Relaxed structures: P63/mmc MoSe2(0001) on P63/mmc Al5C3N(0001)

1 cell of MoSe2(0001) on 1 of Al5C3N(0001), with [2-1-10] along [11-20]; the film is strained by +0.4% and +0.4% in the plane and −0.1% along its normal. The learned potential PET-MAD placed the film on the substrate, for up to three pairs of terminations. DFT then relaxed up to 6 Å on each side of the interface, with the rest of the substrate held and the rest of the film rigid, and the same atoms of each slab alone.

The interface (10 Al, 6 C, 4 Mo, 2 N and 8 Se atoms), relaxed in r2SCAN+rVV10:
30
Lattice="3.3223 0 0 -1.6611 2.8772 0 0 0 60.48" pbc="T T F"
N -1.659 2.874 7.939
Al 1.663 0.956 8.079
Al 1.663 2.873 9.97
C 1.663 0.955 10.29
Al 1.661 0.959 12.202
C 0 0 13.192
Al 0 1.918 14.183
C 0 1.918 16.099
Al 0 0 16.391
N 0 0 18.381
Al 0 1.918 18.381
Al 0 0 20.371
C 0 1.918 20.663
Al 0 1.919 22.579
C 0 0.001 23.571
Al 1.661 0.96 24.571
C 1.66 0.961 26.506
Al 3.319 0.003 26.778
Se 0.005 0.006 29.61
Mo 0.005 1.924 31.259
Se 0.005 0.006 32.912
Se 0.005 1.923 36.123
Mo 0.005 0.005 37.778
Se 0.005 1.923 39.434
Se 0.006 0.005 42.681
Mo 0.006 1.923 44.337
Se 0.006 0.005 45.992
Se 0.008 1.922 49.273
Mo 0.009 0.004 50.918
Se 0.01 1.923 52.569

The strained slab of P63/mmc MoSe2(0001) alone (4 Mo and 8 Se atoms), relaxed in r2SCAN+rVV10:
12
Lattice="3.3223 0 0 -1.6611 2.8772 0 0 0 38.4" pbc="T T F"
Se 0.002 0.013 7.699
Mo 0.002 1.931 9.35
Se 0.002 0.013 11.002
Se 0.005 1.923 14.277
Mo 0.005 0.005 15.933
Se 0.005 1.923 17.588
Se 0.006 0.005 20.835
Mo 0.006 1.923 22.491
Se 0.006 0.005 24.147
Se 0.008 1.922 27.428
Mo 0.009 0.004 29.073
Se 0.01 1.923 30.723

The interface (10 Al, 6 C, 4 Mo, 2 N and 8 Se atoms), relaxed in r2SCAN+rVV10:
30
Lattice="3.3223 0 0 -1.6611 2.8772 0 0 0 60.48" pbc="T T F"
Al 1.66 2.876 7.916
C -0.001 1.917 8.16
Al 0.003 1.916 10.101
C -1.66 2.875 11.108
Al 1.661 0.958 12.093
C 1.661 0.959 14.007
Al 0 0 14.299
N 0 0 16.289
Al 1.661 0.959 16.289
Al 0 0 18.279
C 1.661 0.959 18.571
Al 1.661 0.959 20.487
C 0 0 21.478
Al 0 1.918 22.475
C 0.001 1.919 24.387
Al 0 0.001 24.698
Al 0 1.92 26.605
N 0 0.002 26.712
Se 0.004 1.922 29.633
Mo 1.665 0.963 31.276
Se 0.004 1.922 32.929
Se 1.662 0.963 36.163
Mo 0.001 1.923 37.819
Se 1.662 0.963 39.475
Se 0.001 1.922 42.722
Mo 1.663 0.963 44.377
Se 0.001 1.922 46.033
Se 1.665 0.962 49.314
Mo 0.004 1.922 50.959
Se 1.667 0.963 52.61
